Relaxed structures from a DFT study of the step O-H* + MoO2Cl2 → O-MoO2Cl* + HCl on Ge(100)-(2×1), with one OH and one H on each dimer, and every OH on the same side of the row

They can include metastable forms, forms that only their symmetry keeps from distorting, and reference structures, such as a clean host or a free molecule. Many lattices were held, and may come from another functional. Learned potentials proposed many of the starting structures, and made any amorphous part.

A slab (1 Cl, 56 Ge, 23 H, 1 Mo and 6 O atoms), relaxed in r2SCAN+rVV10 with the first 32 atoms held:
87
Lattice="11.3135 0 0 0 11.3135 0 0 0 23" pbc="T T F"
H 3.678 0.85 4.762
H 9.329 0.845 4.75
H 4.81 1.982 4.755
H 10.466 1.981 4.755
H 0.845 3.673 4.75
H 6.507 3.678 4.761
H 1.98 4.81 4.755
H 7.639 4.81 4.755
H 3.673 6.502 4.75
H 9.335 6.507 4.762
H 4.809 7.638 4.755
H 10.467 7.639 4.755
H 0.85 9.335 4.762
H 6.502 9.33 4.75
H 1.982 10.467 4.755
H 7.637 10.466 4.755
Ge 2.828 0 5.69
Ge 8.485 0 5.69
Ge 0 2.828 5.69
Ge 5.657 2.828 5.69
Ge 2.828 5.657 5.69
Ge 8.485 5.657 5.69
Ge 0 8.485 5.69
Ge 5.657 8.485 5.69
Ge 1.414 1.414 7.104
Ge 7.071 1.414 7.104
Ge 4.243 4.243 7.104
Ge 9.899 4.243 7.104
Ge 1.414 7.071 7.104
Ge 7.071 7.071 7.104
Ge 4.243 9.899 7.104
Ge 9.899 9.899 7.104
Ge 11.291 0.025 8.515
Ge 2.805 2.847 8.515
Ge 8.508 2.82 8.516
Ge 0.017 5.624 8.513
Ge 5.638 5.681 8.516
Ge 2.86 8.469 8.513
Ge 8.463 8.505 8.516
Ge 5.667 11.289 8.516
Ge 9.887 7.051 9.844
Ge 1.433 9.914 9.843
Ge 4.231 1.409 9.857
Ge 7.079 4.259 9.859
Ge 9.898 1.421 10.006
Ge 1.405 4.229 10.011
Ge 4.253 7.077 10.011
Ge 7.063 9.897 10.006
Ge 5.694 2.796 11.197
Ge 0.042 8.446 11.163
Ge 2.809 0.018 11.267
Ge 8.471 5.679 11.27
Ge 8.469 0.013 11.446
Ge 2.835 5.647 11.44
Ge 11.299 2.827 11.494
Ge 5.661 8.49 11.492
Ge 9.983 9.808 12.641
Ge 4.339 4.161 12.693
Ge 7.015 1.485 12.8
Ge 9.807 4.309 12.8
Ge 1.359 7.119 12.755
Ge 4.178 9.985 12.79
Ge 1.464 1.366 12.866
Ge 7.126 7.023 12.867
Ge 3.427 2.327 14.013
Ge 6.163 5.09 14.036
Ge 10.83 6.151 14.038
Ge 9.116 7.982 13.989
Ge 2.349 8.95 14.037
Ge 0.533 10.665 13.957
Ge 5.165 0.512 14.063
Ge 7.963 3.335 14.081
O 8.423 0.098 15.068
H 5.508 0.156 15.524
H 8.332 2.976 15.527
H 11.2 5.828 15.502
H 2.662 8.602 15.506
O 3.202 3.098 15.648
O 5.603 5.541 15.693
O 9.042 8.768 15.65
O 11.196 10.822 15.669
H 4.916 4.92 15.976
H 2.841 2.487 16.301
H 8.7 8.211 16.359
Mo 9.52 11.198 16.352
O 9.713 1.434 16.992
Cl 8.736 10.124 18.234

A slab (1 Cl, 56 Ge, 23 H, 1 Mo and 6 O atoms), relaxed in rev-vdW-DF2 with the first 32 atoms held:
87
Lattice="11.3135 0 0 0 11.3135 0 0 0 23" pbc="T T F"
H 3.678 0.85 4.762
H 9.329 0.845 4.75
H 4.81 1.982 4.755
H 10.466 1.981 4.755
H 0.845 3.673 4.75
H 6.507 3.678 4.761
H 1.98 4.81 4.755
H 7.639 4.81 4.755
H 3.673 6.502 4.75
H 9.335 6.507 4.762
H 4.809 7.638 4.755
H 10.467 7.639 4.755
H 0.85 9.335 4.762
H 6.502 9.33 4.75
H 1.982 10.467 4.755
H 7.637 10.466 4.755
Ge 2.828 0 5.69
Ge 8.485 0 5.69
Ge 0 2.828 5.69
Ge 5.657 2.828 5.69
Ge 2.828 5.657 5.69
Ge 8.485 5.657 5.69
Ge 0 8.485 5.69
Ge 5.657 8.485 5.69
Ge 1.414 1.414 7.104
Ge 7.071 1.414 7.104
Ge 4.243 4.243 7.104
Ge 9.899 4.243 7.104
Ge 1.414 7.071 7.104
Ge 7.071 7.071 7.104
Ge 4.243 9.899 7.104
Ge 9.899 9.899 7.104
Ge 11.294 0.021 8.557
Ge 2.807 2.844 8.557
Ge 8.507 2.824 8.557
Ge 0.012 5.628 8.555
Ge 5.643 5.676 8.557
Ge 2.859 8.473 8.553
Ge 8.464 8.506 8.557
Ge 5.661 11.294 8.557
Ge 4.229 1.41 9.948
Ge 7.083 4.26 9.949
Ge 9.884 7.053 9.934
Ge 1.439 9.918 9.933
Ge 9.896 1.418 10.076
Ge 1.4 4.224 10.081
Ge 4.255 7.079 10.078
Ge 7.064 9.903 10.076
Ge 5.708 2.781 11.325
Ge 0.05 8.441 11.291
Ge 2.801 0.029 11.407
Ge 8.462 5.69 11.406
Ge 2.835 5.643 11.535
Ge 8.469 0.016 11.559
Ge 11.293 2.823 11.602
Ge 5.662 8.496 11.593
Ge 4.337 4.163 12.826
Ge 9.988 9.814 12.796
Ge 1.371 7.101 12.909
Ge 4.188 9.984 12.944
Ge 1.445 1.379 13.043
Ge 7.031 1.481 12.977
Ge 9.803 4.299 12.953
Ge 7.109 7.042 13.033
Ge 3.425 2.346 14.21
Ge 6.142 5.099 14.231
Ge 10.849 6.124 14.236
Ge 9.122 7.981 14.181
Ge 2.376 8.922 14.234
Ge 0.543 10.652 14.155
Ge 5.176 0.5 14.275
Ge 7.968 3.339 14.285
O 8.432 0.101 15.2
H 8.365 2.977 15.737
H 11.238 5.786 15.714
H 2.703 8.56 15.719
H 5.523 0.118 15.751
O 3.205 3.187 15.845
O 5.538 5.561 15.897
O 9.046 8.782 15.871
O 11.189 10.802 15.883
H 4.83 4.934 16.16
H 2.838 2.593 16.527
Mo 9.496 11.2 16.53
H 8.648 8.236 16.574
O 9.693 1.458 17.155
Cl 8.629 10.182 18.416

A slab (1 Cl, 56 Ge, 23 H, 1 Mo and 6 O atoms), relaxed in PBEsol with the first 32 atoms held:
87
Lattice="11.3135 0 0 0 11.3135 0 0 0 23" pbc="T T F"
H 3.678 0.85 4.762
H 9.329 0.845 4.75
H 4.81 1.982 4.755
H 10.466 1.981 4.755
H 0.845 3.673 4.75
H 6.507 3.678 4.761
H 1.98 4.81 4.755
H 7.639 4.81 4.755
H 3.673 6.502 4.75
H 9.335 6.507 4.762
H 4.809 7.638 4.755
H 10.467 7.639 4.755
H 0.85 9.335 4.762
H 6.502 9.33 4.75
H 1.982 10.467 4.755
H 7.637 10.466 4.755
Ge 2.828 0 5.69
Ge 8.485 0 5.69
Ge 0 2.828 5.69
Ge 5.657 2.828 5.69
Ge 2.828 5.657 5.69
Ge 8.485 5.657 5.69
Ge 0 8.485 5.69
Ge 5.657 8.485 5.69
Ge 1.414 1.414 7.104
Ge 7.071 1.414 7.104
Ge 4.243 4.243 7.104
Ge 9.899 4.243 7.104
Ge 1.414 7.071 7.104
Ge 7.071 7.071 7.104
Ge 4.243 9.899 7.104
Ge 9.899 9.899 7.104
Ge 11.293 0.023 8.525
Ge 2.804 2.848 8.525
Ge 8.512 2.821 8.525
Ge 0.011 5.627 8.526
Ge 5.639 5.68 8.526
Ge 2.861 8.472 8.524
Ge 8.461 8.506 8.527
Ge 5.664 11.286 8.527
Ge 4.228 1.405 9.877
Ge 7.087 4.265 9.88
Ge 9.879 7.051 9.875
Ge 1.438 9.92 9.871
Ge 9.903 1.421 10.023
Ge 1.4 4.228 10.027
Ge 4.257 7.083 10.028
Ge 7.06 9.893 10.027
Ge 5.715 2.776 11.213
Ge 0.05 8.442 11.197
Ge 2.804 0.03 11.317
Ge 8.46 5.687 11.326
Ge 8.47 0.014 11.465
Ge 11.303 2.824 11.527
Ge 2.833 5.651 11.454
Ge 5.664 8.486 11.533
Ge 4.355 4.16 12.682
Ge 9.987 9.814 12.672
Ge 7.031 1.48 12.846
Ge 9.806 4.303 12.842
Ge 1.365 7.117 12.799
Ge 4.175 9.985 12.835
Ge 1.463 1.378 12.935
Ge 7.109 7.019 12.949
Ge 3.46 2.348 14.049
Ge 9.129 7.982 14.033
Ge 0.525 10.668 14.017
Ge 5.173 0.51 14.111
Ge 7.974 3.325 14.136
Ge 6.146 5.052 14.103
Ge 10.838 6.142 14.088
Ge 2.344 8.953 14.095
O 8.391 0.049 15.037
H 5.511 0.16 15.59
H 8.362 2.933 15.58
H 11.209 5.823 15.567
H 2.666 8.598 15.576
O 3.316 3.197 15.681
O 9.104 8.785 15.715
O 11.158 10.831 15.718
O 5.484 5.379 15.761
H 4.764 4.723 15.915
H 3.079 2.583 16.399
H 8.695 8.273 16.438
Mo 9.449 11.129 16.359
O 9.578 1.359 17.044
Cl 8.596 10.067 18.223
